Relaxed point defects in Zn5BeAl2Cu2Se4S6 (C2)

Each is one defect in a periodic cell, named by the atoms that it adds and removes. Nearby atoms may have rearranged, and its site needn't be the most stable one. Unless it was free, the lattice is the bulk crystal's, which may come from another functional.

As in place of one Se atom (Al8AsBe4Cu8S24Se15Zn20, charge +1), relaxed in r2SCAN:
80
Lattice="10.8562 0 0.0025 5.4116 0 10.8126 2.7058 -13.4317 5.4063" pbc="T T T"
Se 9.495 -1.517 1.293
Se 3.492 -1.662 1.894
Zn 10.858 -3.02 2.631
Cu 2.709 -5.664 2.71
Cu 8.109 -5.624 2.686
Zn 8.16 -0.092 2.693
Zn 5.351 -3.025 2.808
As 12.559 -1.741 3.747
S 3.944 -9.397 3.971
S 9.391 -9.442 3.979
S 9.524 -4.345 4.018
S 6.79 -6.909 4.106
S 12.175 -6.879 4.108
S 4.13 -4.476 4.119
Se 6.768 -1.51 4.06
Zn 5.437 -10.552 5.386
Zn 10.882 -10.611 5.41
Al 2.703 -8.121 5.402
Al 8.167 -8.148 5.404
Al 10.846 -5.58 5.401
Zn 2.78 -3.089 5.42
Zn 8.141 -3.036 5.366
Zn 5.403 -0.045 5.438
Al 5.477 -5.659 5.464
Se 9.617 -1.486 6.564
S 4.086 -6.913 6.743
S 9.496 -6.852 6.713
Se 3.926 -11.861 6.763
S 6.912 -9.42 6.826
S 12.285 -9.366 6.831
S 6.779 -4.329 6.773
S 12.172 -4.333 6.768
Se 4.035 -1.525 6.791
Se 9.447 -11.953 6.899
Zn 8.212 -0.079 7.988
Be 8.149 -10.567 8.122
Be 13.517 -10.56 8.072
Cu 5.418 -8.204 8.118
Cu 10.829 -8.114 8.118
Cu 8.145 -5.608 8.146
Cu 13.56 -5.633 8.098
Zn 5.448 -2.97 8.134
Zn 10.823 -2.957 8.081
Zn 13.544 -0.052 8.142
Zn 5.196 -13.008 8.345
Se 12.27 -11.964 9.317
S 9.399 -9.401 9.395
S 14.777 -9.425 9.397
Se 6.888 -1.505 9.444
Se 6.898 -11.866 9.454
S 6.759 -6.912 9.483
S 12.175 -6.853 9.51
S 9.507 -4.287 9.491
S 14.928 -4.338 9.45
Se 12.143 -1.51 9.537
Zn 13.686 -13.338 10.675
Zn 10.84 -10.643 10.815
Al 8.14 -8.131 10.816
Al 13.521 -8.145 10.803
Al 16.222 -5.663 10.769
Al 10.831 -5.578 10.819
Zn 13.541 -3.05 10.836
Zn 5.444 -0.048 10.758
Zn 16.282 -10.537 10.867
Zn 8.036 -3.092 10.871
S 9.508 -6.876 12.118
S 14.885 -6.902 12.113
S 6.682 -4.471 12.136
Se 14.88 -11.964 12.249
S 12.297 -9.432 12.227
S 12.111 -4.302 12.196
Se 9.423 -11.988 12.251
S 6.906 -9.384 12.268
Be 8.133 -10.623 13.519
Be 13.549 -10.607 13.491
Cu 10.848 -8.161 13.51
Cu 16.245 -8.154 13.522
Se 12.216 -11.945 14.729
Se 17.69 -11.978 14.779
Zn 13.728 -13.172 16.05

As in place of one Se atom (Al18AsBe9Cu18S54Se35Zn45, charge -1), relaxed in r2SCAN:
180
Lattice="-0.0247 0 16.217 -8.1503 13.4317 5.4038 -8.1503 -13.4317 5.4038" pbc="T T T"
Se -1.401 -1.514 1.318
Zn -2.688 -0.019 2.7
Se -1.289 1.471 3.978
S -4.198 4.016 3.981
Se -4.047 -1.506 4.06
Al -8.151 -8.152 5.405
Al -5.432 -5.6 5.409
Zn -8.141 -3.028 5.408
Zn -2.697 -3.029 5.401
Zn -5.419 -0.02 5.403
Zn -8.149 2.803 5.403
Zn -2.713 2.8 5.395
Al -5.44 5.291 5.402
Al -8.149 7.842 5.402
Zn -8.151 13.415 5.43
S -6.784 -6.884 6.707
Se -6.803 -1.506 6.744
S -9.502 6.551 6.7
S -4.071 6.55 6.706
S -6.839 9.083 6.745
S -9.399 -9.416 6.829
S -9.536 -4.344 6.759
S -4.113 -4.342 6.759
Se -1.41 -1.506 6.767
Se -9.58 1.463 6.84
Se -4.155 1.475 6.848
S -6.687 4.021 6.829
Be -8.156 -10.631 8.106
Cu -10.87 -8.162 8.109
Cu -5.442 -8.165 8.106
Cu -8.155 -5.63 8.11
Zn -10.872 -2.969 8.108
Zn -5.436 -2.968 8.11
Zn -8.147 -0.026 8.102
Zn -2.735 -0.029 8.112
Be -10.866 2.813 8.104
Be -5.442 2.82 8.106
Cu -8.155 5.284 8.108
Cu -10.879 7.801 8.104
Cu -5.441 7.821 8.104
Zn -8.112 10.529 8.153
S -6.914 -9.421 9.386
Se -12.155 1.473 9.366
Se -6.73 1.471 9.37
Se -1.305 1.467 9.379
S -9.626 4.018 9.381
S -4.206 4.024 9.387
S -9.495 9.077 9.444
S -9.526 -6.886 9.508
S -12.196 -4.347 9.456
S -6.769 -4.346 9.458
Se -9.483 -1.51 9.454
Se -4.079 -1.503 9.486
S -12.249 6.542 9.506
S -6.814 6.559 9.509
Al -8.156 -8.154 10.809
Al -10.873 -5.6 10.809
Al -5.445 -5.603 10.808
Zn -13.585 -3.027 10.832
Zn -8.168 -3.033 10.808
Zn -2.73 -3.028 10.803
Zn -10.865 -0.02 10.797
Zn -5.458 -0.014 10.822
Zn -13.594 2.801 10.817
Zn -8.159 2.809 10.812
Zn -2.735 2.811 10.809
Al -10.868 5.291 10.81
Al -5.449 5.299 10.812
Al -8.163 7.857 10.81
Zn -8.105 13.346 10.771
S -6.789 -6.885 12.111
Se -12.23 -1.496 12.126
Se -1.397 -1.508 12.149
S -4.07 6.547 12.117
S -9.504 6.552 12.113
S -9.404 -9.414 12.239
S -9.551 -4.346 12.161
S -4.124 -4.345 12.16
Se -6.838 -1.509 12.151
Se -15.007 1.473 12.248
Se -9.585 1.469 12.246
S -12.111 4.019 12.231
S -6.689 4.02 12.237
S -6.832 9.068 12.181
Se -4.165 1.47 12.251
Be -8.16 -10.619 13.517
Cu -10.878 -8.157 13.512
Cu -5.449 -8.167 13.509
Cu -8.166 -5.629 13.509
Zn -10.902 -2.966 13.51
Zn -5.455 -2.968 13.505
Zn -8.173 -0.028 13.519
Zn -2.735 -0.026 13.509
Be -10.873 2.817 13.517
Be -5.451 2.815 13.516
Cu -8.159 5.283 13.513
Cu -10.877 7.807 13.514
Cu -5.441 7.802 13.52
Zn -8.164 10.463 13.489
Zn -13.633 -0.085 13.559
S -6.921 -9.415 14.799
Se -12.159 1.474 14.751
Se -6.738 1.464 14.777
Se -1.31 1.461 14.778
S -9.627 4.023 14.789
S -4.21 4.016 14.795
S -9.53 -6.885 14.915
S -12.194 -4.351 14.873
S -6.782 -4.345 14.859
As -14.928 -1.509 14.874
Se -9.512 -1.509 14.875
Se -4.089 -1.505 14.861
S -12.25 6.546 14.912
S -6.817 6.55 14.924
S -9.491 9.087 14.864
Al -8.166 -8.145 16.22
Al -10.88 -5.594 16.212
Al -5.455 -5.596 16.212
Zn -13.655 -2.978 16.17
Zn -8.177 -3.025 16.212
Zn -2.745 -3.022 16.204
Zn -10.91 -0.016 16.205
Zn -5.45 -0.017 16.225
Zn -13.598 2.77 16.214
Zn -8.173 2.8 16.217
Zn -2.736 2.803 16.218
Al -10.881 5.28 16.215
Al -5.455 5.283 16.223
Al -8.169 7.836 16.216
Zn -8.161 13.41 16.213
S -6.797 -6.878 17.52
S -9.516 6.55 17.517
S -4.084 6.55 17.52
S -9.412 -9.418 17.642
S -9.55 -4.347 17.573
S -4.134 -4.343 17.564
Se -12.242 -1.518 17.566
Se -6.833 -1.511 17.556
S -12.125 4.01 17.637
S -6.701 4.01 17.642
S -6.844 9.09 17.569
Se -15.047 1.473 17.662
Se -9.599 1.461 17.654
Se -4.168 1.468 17.659
Be -8.174 -10.624 18.921
Cu -10.884 -8.163 18.923
Cu -5.458 -8.165 18.914
Cu -8.168 -5.627 18.925
Zn -10.882 -2.96 18.92
Zn -5.45 -2.963 18.923
Zn -13.603 -0.031 18.883
Zn -8.173 -0.028 18.919
Be -10.886 2.808 18.916
Be -5.457 2.811 18.92
Cu -8.173 5.273 18.914
Cu -10.89 7.806 18.916
Cu -5.458 7.807 18.918
Zn -8.17 10.473 18.921
S -6.933 -9.416 20.191
Se -12.178 1.462 20.176
Se -6.744 1.462 20.185
S -9.643 4.012 20.192
S -9.543 -6.882 20.322
S -12.209 -4.342 20.275
S -6.78 -4.347 20.271
Se -14.94 -1.507 20.271
Se -9.5 -1.509 20.292
S -12.262 6.548 20.314
S -6.834 6.549 20.313
S -9.504 9.089 20.257
Al -10.888 -5.597 21.624
Zn -13.611 -3.02 21.617
Zn -10.896 -0.02 21.611
Zn -13.602 2.8 21.621
Al -10.887 5.286 21.615
Se -12.27 -1.508 22.962
S -12.131 4.015 23.042
Se -15.031 1.462 23.064
Zn -13.608 -0.032 24.337
Se -14.949 -1.509 25.691
